Relaxed surfaces of Ti5Ge3Os8 (Pm-3m)

Miller indices refer to the conventional cell with roughly a = 6.1 Å. A slab's termination, or an adsorbate's site, needn't be the most stable one. Unless it was free, the lattice is the bulk crystal's, which may come from another functional.

A (110) slab (9 Ge, 24 Os and 15 Ti atoms), relaxed in r2SCAN with the first 16 atoms held:
48
Lattice="6.1069 0 0 0 8.6365 0 0 0 25.5031" pbc="T T F"
Os 1.521 0 11.683
Os 4.585 0 11.683
Ti 0 2.159 11.676
Ge 3.053 2.159 11.676
Os 1.521 4.318 11.668
Os 4.585 4.318 11.668
Ti 0 6.477 11.676
Ge 3.053 6.477 11.676
Ti 0 0 13.835
Ti 3.053 0 13.835
Os 1.521 2.152 13.835
Os 4.585 2.152 13.835
Ge 0 4.318 13.835
Ti 3.053 4.318 13.835
Os 1.521 6.485 13.835
Os 4.585 6.485 13.835
Ge 3.053 2.227 7.242
Ge 3.053 6.409 7.242
Ti 0 2.086 7.328
Ti 0 6.55 7.328
Os 1.682 0 7.491
Os 4.425 0 7.491
Os 1.546 4.318 7.46
Os 4.561 4.318 7.46
Ti 0 4.318 9.449
Ge 0 0 9.479
Os 1.501 2.157 9.513
Os 4.606 2.157 9.513
Ti 3.053 4.318 9.497
Os 1.501 6.479 9.513
Os 4.606 6.479 9.513
Ti 3.053 0 9.554
Os 1.541 0 15.978
Os 4.566 0 15.978
Ti 0 2.153 15.991
Ge 3.053 2.164 16.025
Os 1.532 4.318 16.026
Os 4.575 4.318 16.026
Ti 0 6.484 15.991
Ge 3.053 6.472 16.025
Os 1.412 2.144 18.05
Os 4.695 2.144 18.05
Os 1.412 6.492 18.05
Os 4.695 6.492 18.05
Ti 3.053 0 18.165
Ti 0 4.318 18.199
Ti 3.053 4.318 18.172
Ge 0 0 18.353

A (100) slab (6 Ge, 16 Os and 10 Ti atoms), relaxed in r2SCAN with the first 12 atoms held:
32
Lattice="6.1069 0 0 0 6.1069 0 0 0 26.9138" pbc="T T F"
Os 1.521 1.521 11.925
Os 4.585 1.521 11.925
Os 1.521 4.585 11.925
Os 4.585 4.585 11.925
Ti 0 0 13.457
Ge 3.053 0 13.457
Ge 0 3.053 13.457
Ti 3.053 3.053 13.457
Os 1.521 1.521 14.989
Os 4.585 1.521 14.989
Os 1.521 4.585 14.989
Os 4.585 4.585 14.989
Ti 0 0 7.5
Ge 3.053 0 7.529
Os 1.524 1.542 8.9
Os 4.583 1.542 8.9
Os 1.524 4.565 8.9
Os 4.583 4.565 8.9
Ti 3.053 0 10.336
Ti 0 0 10.359
Ti 0 3.053 10.39
Ge 3.053 3.053 10.408
Ti 0 0 16.528
Ti 3.053 0 16.537
Ge 3.053 3.053 16.531
Ti 0 3.053 16.558
Os 1.498 1.511 18.002
Os 4.609 1.511 18.002
Os 1.498 4.596 18.002
Os 4.609 4.596 18.002
Ti 3.053 3.053 19.295
Ge 0 3.053 19.405

A (210) slab (12 Ge, 32 Os and 20 Ti atoms), relaxed in r2SCAN with the first 20 atoms held:
64
Lattice="6.1069 0 0 0 13.6555 0 0 0 25.6149" pbc="T T F"
Os 1.521 3.421 11.442
Os 4.585 3.421 11.442
Os 1.521 10.244 11.432
Os 4.585 10.244 11.432
Ti 0 5.462 12.122
Ti 3.053 5.462 12.122
Ti 0 12.29 12.122
Ge 3.053 12.29 12.122
Os 1.521 0.68 12.812
Os 4.585 0.68 12.812
Os 1.521 7.503 12.803
Os 4.585 7.503 12.803
Ti 0 2.731 13.488
Ge 3.053 2.731 13.488
Ge 0 9.559 13.488
Ti 3.053 9.559 13.488
Os 1.521 4.782 14.164
Os 4.585 4.782 14.164
Os 1.521 11.614 14.173
Os 4.585 11.614 14.173
Os 1.534 11.657 7.567
Os 4.573 11.657 7.567
Ge 3.053 0.041 7.904
Ti 0 13.638 8.015
Ge 0 6.917 8.102
Ti 3.053 6.938 8.146
Os 1.621 1.963 8.837
Os 4.486 1.963 8.837
Os 1.52 8.829 8.759
Os 4.587 8.829 8.759
Ti 0 4.021 9.296
Ge 3.053 4.049 9.335
Ti 0 10.927 9.342
Ti 3.053 10.936 9.38
Os 1.532 6.093 10.053
Os 4.575 6.093 10.053
Os 1.498 12.966 10.104
Os 4.609 12.966 10.104
Ge 0 1.386 10.742
Ti 0 8.198 10.728
Ti 3.053 1.328 10.783
Ge 3.053 8.205 10.757
Ti 0 6.864 14.849
Ti 3.053 0.032 14.897
Ge 3.053 6.818 14.86
Ti 0 13.643 14.872
Os 1.541 8.883 15.521
Os 4.566 8.883 15.521
Os 1.496 2.106 15.565
Os 4.611 2.106 15.565
Ge 3.053 11.005 16.175
Ge 0 4.139 16.295
Ti 3.053 4.192 16.338
Ti 0 10.917 16.253
Os 1.418 6.23 16.804
Os 4.689 6.23 16.804
Os 1.503 13.062 16.858
Os 4.603 13.062 16.858
Ti 0 1.333 17.532
Ge 3.053 1.32 17.545
Ti 3.053 8.188 17.581
Ti 0 8.281 17.672
Os 1.54 10.194 18.038
Os 4.567 10.194 18.038

A (211) slab (15 Ge, 40 Os and 25 Ti atoms), relaxed in r2SCAN with the first 32 atoms held:
80
Lattice="8.6365 0 0 0 10.5775 0 0 0 25.9321" pbc="T T F"
Ge 0 0 11.094
Ti 4.318 0 11.094
Os 0 2.647 11.085
Os 4.318 2.635 11.094
Ti 0 5.289 11.094
Ti 4.318 5.289 11.094
Os 0 7.93 11.103
Os 4.318 7.942 11.094
Os 2.167 0.878 12.336
Os 6.47 0.878 12.336
Ge 2.159 3.526 12.341
Ge 6.477 3.526 12.341
Os 2.152 6.173 12.345
Os 6.485 6.173 12.345
Ti 2.159 8.815 12.341
Ti 6.477 8.815 12.341
Ti 0 1.763 13.587
Ti 4.318 1.763 13.587
Os 0 4.416 13.587
Os 4.318 4.404 13.596
Ti 0 7.052 13.587
Ge 4.318 7.052 13.587
Os 0 9.687 13.587
Os 4.318 9.699 13.579
Ge 2.159 0 14.834
Ge 6.477 0 14.834
Os 2.167 2.647 14.838
Os 6.47 2.647 14.838
Ti 2.159 5.289 14.834
Ti 6.477 5.289 14.834
Os 2.152 7.93 14.829
Os 6.485 7.93 14.829
Ti 2.206 5.183 7.447
Ti 6.43 5.183 7.447
Ge 2.141 10.459 7.369
Ge 6.495 10.459 7.369
Os 2.2 2.437 7.598
Os 6.436 2.437 7.598
Os 2.145 7.944 7.591
Os 6.492 7.944 7.591
Ti 0 3.498 8.493
Ge 4.318 3.585 8.463
Os 0 6.058 8.547
Ti 0 8.828 8.52
Ti 4.318 8.87 8.504
Os 0 0.878 8.573
Os 4.318 0.893 8.632
Os 4.318 6.156 8.603
Os 2.163 4.407 9.841
Os 6.473 4.407 9.841
Ti 2.138 1.735 9.875
Ti 6.499 1.735 9.875
Ge 2.146 7.042 9.894
Ge 6.49 7.042 9.894
Os 2.159 9.687 9.903
Os 6.478 9.687 9.903
Os 4.318 0.897 16.033
Ge 0 3.524 16.047
Os 0 6.157 16.046
Ti 4.318 8.838 16.024
Os 0 0.863 16.058
Ti 4.318 3.524 16.112
Os 4.318 6.177 16.09
Ti 0 8.84 16.062
Os 2.153 9.699 17.348
Os 6.484 9.699 17.348
Ti 2.163 1.755 17.402
Ti 6.473 1.755 17.402
Os 2.199 4.48 17.362
Os 6.438 4.48 17.362
Ge 2.194 7.038 17.513
Ge 6.442 7.038 17.513
Os 0 8.019 18.323
Os 4.318 8.231 18.335
Os 0 2.573 18.352
Os 4.318 2.681 18.388
Ti 0 5.413 18.425
Ti 0 0.062 18.54
Ti 4.318 5.49 18.51
Ge 4.318 0.163 18.571

A (100) slab (12 Ge, 32 Os and 20 Ti atoms), relaxed in r2SCAN:
64
Lattice="8.6365 0 0 0 8.6365 0 0 0 26.9138" pbc="T T F"
Ti 8.565 0 7.449
Ge 2.148 2.183 7.525
Ge 2.148 6.453 7.525
Ti 4.357 0 7.575
Os 2.134 0 8.868
Os 6.512 0 8.852
Os 0.018 2.074 8.919
Os 4.29 2.115 8.915
Os 2.168 4.318 8.878
Os 4.29 6.521 8.915
Os 0.018 6.563 8.919
Os 6.488 4.318 9.073
Ge 0.048 4.318 10.332
Ti 4.345 4.318 10.315
Ge 4.337 0 10.443
Ti 8.609 0 10.434
Ti 2.149 2.171 10.402
Ti 6.467 2.172 10.366
Ti 2.149 6.465 10.402
Ti 6.467 6.465 10.366
Os 2.169 0 11.909
Os 4.32 2.164 11.938
Os 8.632 2.16 11.949
Os 2.17 4.318 11.924
Os 4.32 6.472 11.938
Os 8.632 6.476 11.949
Os 6.487 0 11.967
Os 6.479 4.318 11.969
Ti 4.323 4.318 13.418
Ti 8.635 4.318 13.424
Ti 0.005 0 13.496
Ti 4.317 0 13.489
Ge 2.157 2.155 13.458
Ge 6.475 2.163 13.456
Ge 2.157 6.481 13.458
Ge 6.475 6.473 13.456
Os 2.161 0 14.945
Os 2.168 4.318 14.946
Os 6.488 0 14.99
Os 0.001 2.154 14.976
Os 4.314 2.158 14.964
Os 6.487 4.318 15.005
Os 0.001 6.482 14.976
Os 4.314 6.479 14.964
Ti 2.148 2.147 16.548
Ti 6.467 2.147 16.511
Ge 0.019 4.318 16.471
Ti 4.291 4.318 16.48
Ti 2.148 6.49 16.548
Ti 6.467 6.49 16.511
Ti 0.027 0 16.599
Ge 4.366 0 16.582
Os 2.169 0 17.841
Os 6.486 0 18.036
Os 4.336 2.244 17.994
Os 8.609 2.203 17.999
Os 6.452 4.318 18.046
Os 4.336 6.392 17.994
Os 8.609 6.434 17.999
Os 2.194 4.318 18.061
Ti 0.038 4.318 19.339
Ge 6.466 2.135 19.388
Ge 6.466 6.501 19.388
Ti 4.246 4.318 19.464

A (210) slab (24 Ge, 64 Os and 40 Ti atoms), relaxed in r2SCAN:
128
Lattice="12.2138 0 0 0 13.6555 0 0 0 25.6244" pbc="T T F"
Ti 12.14 0.065 7.383
Ti 3.169 0.233 7.494
Ge 3.061 6.844 7.492
Ti 0.023 6.89 7.451
Os 1.444 1.945 8.147
Os 10.867 1.965 8.223
Os 1.538 8.779 8.173
Os 10.576 8.783 8.229
Os 4.475 8.858 8.224
Os 7.364 1.938 8.306
Os 4.778 2.068 8.253
Os 7.829 8.882 8.275
Ti 3.103 4.045 8.618
Ge 0.02 4.101 8.631
Ge 6.124 4.262 8.565
Ge 3.063 10.937 8.584
Ge 9.151 11.072 8.642
Ti 9.047 3.963 8.674
Ti 12.195 10.848 8.669
Ti 6.156 10.902 8.662
Os 10.72 6.098 9.325
Os 1.529 12.933 9.262
Os 10.731 12.97 9.306
Os 1.484 6.113 9.378
Os 4.55 6.106 9.401
Os 7.635 6.065 9.446
Os 4.567 12.951 9.366
Os 7.659 13.006 9.433
Ti 6.134 8.158 9.975
Ti 0.029 1.34 10.139
Ge 9.183 1.321 10.064
Ge 3.052 1.371 10.12
Ti 3.063 8.207 10.123
Ti 12.179 8.18 10.094
Ti 6.071 1.288 10.216
Ti 9.145 8.13 10.161
Os 1.541 3.435 10.748
Os 1.491 10.265 10.723
Os 4.617 10.265 10.742
Os 4.554 3.425 10.782
Os 7.619 3.392 10.782
Os 10.659 3.421 10.751
Os 7.629 10.254 10.763
Os 10.7 10.254 10.753
Ti 12.18 5.443 11.399
Ge 3.077 5.491 11.424
Ti 6.117 5.454 11.41
Ge 9.136 5.471 11.415
Ti 3.063 12.264 11.38
Ge 6.138 12.293 11.429
Ti 9.15 12.281 11.404
Ge 12.193 12.307 11.412
Os 1.534 0.675 12.142
Os 10.681 0.684 12.135
Os 1.518 7.502 12.144
Os 4.603 7.511 12.146
Os 4.554 0.675 12.19
Os 7.634 0.681 12.194
Os 7.613 7.516 12.178
Os 10.688 7.51 12.172
Ti 3.043 2.747 12.837
Ti 6.098 2.73 12.823
Ti 9.15 2.715 12.787
Ti 12.205 2.732 12.801
Ti 6.107 9.545 12.783
Ti 0 9.573 12.841
Ge 3.049 9.553 12.796
Ge 9.156 9.565 12.829
Os 1.527 4.782 13.43
Os 10.661 4.787 13.434
Os 1.506 11.601 13.446
Os 4.574 4.778 13.489
Os 7.641 4.787 13.482
Os 4.582 11.607 13.452
Os 7.625 11.615 13.48
Os 10.71 11.607 13.478
Ti 0.011 0.008 14.214
Ti 6.073 0.019 14.226
Ge 0.031 6.825 14.195
Ti 3.043 6.837 14.22
Ge 6.086 6.81 14.213
Ti 9.17 6.854 14.244
Ge 3.029 13.646 14.209
Ge 9.184 13.627 14.201
Os 10.66 2.037 14.842
Os 1.512 2.071 14.843
Os 4.552 2.042 14.873
Os 7.648 2.027 14.877
Os 1.522 8.864 14.861
Os 4.593 8.863 14.872
Os 7.598 8.852 14.901
Os 10.724 8.853 14.882
Ti 12.178 4.175 15.409
Ti 6.136 4.122 15.485
Ge 9.159 4.091 15.504
Ti 6.072 10.938 15.53
Ti 9.17 10.91 15.501
Ti 3.038 10.988 15.463
Ge 3.076 4.141 15.56
Ti 0.028 10.959 15.65
Os 1.552 6.111 16.192
Os 7.591 13.005 16.246
Os 10.657 13.012 16.223
Os 1.528 13.052 16.179
Os 4.624 6.147 16.318
Os 10.674 6.167 16.258
Os 4.613 13.02 16.3
Os 7.635 6.185 16.362
Ge 6.127 1.361 16.993
Ti 9.21 1.417 17.006
Ti 2.94 1.499 16.951
Ge 3.044 8.045 16.982
Ti 0.049 8.215 16.962
Ge 9.169 8.181 17.04
Ti 6.088 8.269 16.955
Ge 0.017 1.2 17.059
Os 1.257 3.525 17.319
Os 1.722 10.235 17.35
Os 10.885 3.394 17.371
Os 4.76 3.497 17.402
Os 4.469 10.335 17.395
Os 10.582 10.259 17.4
Os 7.551 3.517 17.477
Os 7.645 10.339 17.452
Ti 9.276 5.229 18.13
Ge 9.168 12.273 18.132
Ti 6.033 5.397 18.242
Ti 6.13 12.228 18.173
